Relaxed structures: HfPdCuIn

In HfPdCuIn, every Pd atom was replaced by Ni, Pt or Au. Each began in the structure of HfPdCuIn, and the atoms and the lattice relaxed within its symmetry.

HfPdCuIn (F-43m), relaxed in WC (GPAW):
{"group": "F-43m", "cell": {"a": 6.428}, "sites": [["Cu", "4d", 0.25, 0.25, 0.75], ["Hf", "4a", 0, 0, 0], ["In", "4b", 0, 0, 0.5], ["Pd", "4c", 0.25, 0.25, 0.25]]}

HfPdCuIn (F-43m), relaxed in MS1 (VASP):
{"group": "F-43m", "cell": {"a": 6.428}, "sites": [["Cu", "4d", 0.25, 0.25, 0.75], ["Hf", "4a", 0, 0, 0], ["In", "4b", 0, 0, 0.5], ["Pd", "4c", 0.25, 0.25, 0.25]]}

HfPdCuIn (F-43m), relaxed in r2SCAN+rVV10 (VASP):
{"group": "F-43m", "cell": {"a": 6.434}, "sites": [["Cu", "4d", 0.25, 0.25, 0.75], ["Hf", "4a", 0, 0, 0], ["In", "4b", 0, 0, 0.5], ["Pd", "4c", 0.25, 0.25, 0.25]]}

HfNiCuIn (F-43m), relaxed in WC (GPAW):
{"group": "F-43m", "cell": {"a": 6.259}, "sites": [["Cu", "4d", 0.25, 0.25, 0.75], ["Hf", "4a", 0, 0, 0], ["In", "4b", 0, 0, 0.5], ["Ni", "4c", 0.25, 0.25, 0.25]]}

HfNiCuIn (F-43m), relaxed in MS1 (VASP):
{"group": "F-43m", "cell": {"a": 6.257}, "sites": [["Cu", "4d", 0.25, 0.25, 0.75], ["Hf", "4a", 0, 0, 0], ["In", "4b", 0, 0, 0.5], ["Ni", "4c", 0.25, 0.25, 0.25]]}

HfNiCuIn (F-43m), relaxed in r2SCAN+rVV10 (VASP):
{"group": "F-43m", "cell": {"a": 6.261}, "sites": [["Cu", "4d", 0.25, 0.25, 0.75], ["Hf", "4a", 0, 0, 0], ["In", "4b", 0, 0, 0.5], ["Ni", "4c", 0.25, 0.25, 0.25]]}

HfPtCuIn (F-43m), relaxed in WC (GPAW):
{"group": "F-43m", "cell": {"a": 6.45}, "sites": [["Cu", "4d", 0.25, 0.25, 0.75], ["Hf", "4a", 0, 0, 0], ["In", "4b", 0, 0, 0.5], ["Pt", "4c", 0.25, 0.25, 0.25]]}

HfPtCuIn (F-43m), relaxed in MS1 (VASP):
{"group": "F-43m", "cell": {"a": 6.437}, "sites": [["Cu", "4d", 0.25, 0.25, 0.75], ["Hf", "4a", 0, 0, 0], ["In", "4b", 0, 0, 0.5], ["Pt", "4c", 0.25, 0.25, 0.25]]}

HfPtCuIn (F-43m), relaxed in r2SCAN+rVV10 (VASP):
{"group": "F-43m", "cell": {"a": 6.453}, "sites": [["Cu", "4d", 0.25, 0.25, 0.75], ["Hf", "4a", 0, 0, 0], ["In", "4b", 0, 0, 0.5], ["Pt", "4c", 0.25, 0.25, 0.25]]}

HfAuCuIn (F-43m), relaxed in WC (GPAW):
{"group": "F-43m", "cell": {"a": 6.539}, "sites": [["Au", "4c", 0.25, 0.25, 0.25], ["Cu", "4d", 0.25, 0.25, 0.75], ["Hf", "4a", 0, 0, 0], ["In", "4b", 0, 0, 0.5]]}

HfAuCuIn (F-43m), relaxed in MS1 (VASP):
{"group": "F-43m", "cell": {"a": 6.527}, "sites": [["Au", "4c", 0.25, 0.25, 0.25], ["Cu", "4d", 0.25, 0.25, 0.75], ["Hf", "4a", 0, 0, 0], ["In", "4b", 0, 0, 0.5]]}

HfAuCuIn (F-43m), relaxed in r2SCAN+rVV10 (VASP):
{"group": "F-43m", "cell": {"a": 6.542}, "sites": [["Au", "4c", 0.25, 0.25, 0.25], ["Cu", "4d", 0.25, 0.25, 0.75], ["Hf", "4a", 0, 0, 0], ["In", "4b", 0, 0, 0.5]]}

HfAuCuIn (F-43m), held on the lattice of HfPdCuIn, relaxed in WC (GPAW):
{"group": "F-43m", "cell": {"a": 6.428}, "sites": [["Au", "4c", 0.25, 0.25, 0.25], ["Cu", "4d", 0.25, 0.25, 0.75], ["Hf", "4a", 0, 0, 0], ["In", "4b", 0, 0, 0.5]]}

HfAuCuIn (F-43m), held on the lattice of HfPdCuIn, relaxed in MS1 (VASP):
{"group": "F-43m", "cell": {"a": 6.428}, "sites": [["Au", "4c", 0.25, 0.25, 0.25], ["Cu", "4d", 0.25, 0.25, 0.75], ["Hf", "4a", 0, 0, 0], ["In", "4b", 0, 0, 0.5]]}

HfAuCuIn (F-43m), held on the lattice of HfPdCuIn, relaxed in r2SCAN+rVV10 (VASP):
{"group": "F-43m", "cell": {"a": 6.434}, "sites": [["Au", "4c", 0.25, 0.25, 0.25], ["Cu", "4d", 0.25, 0.25, 0.75], ["Hf", "4a", 0, 0, 0], ["In", "4b", 0, 0, 0.5]]}
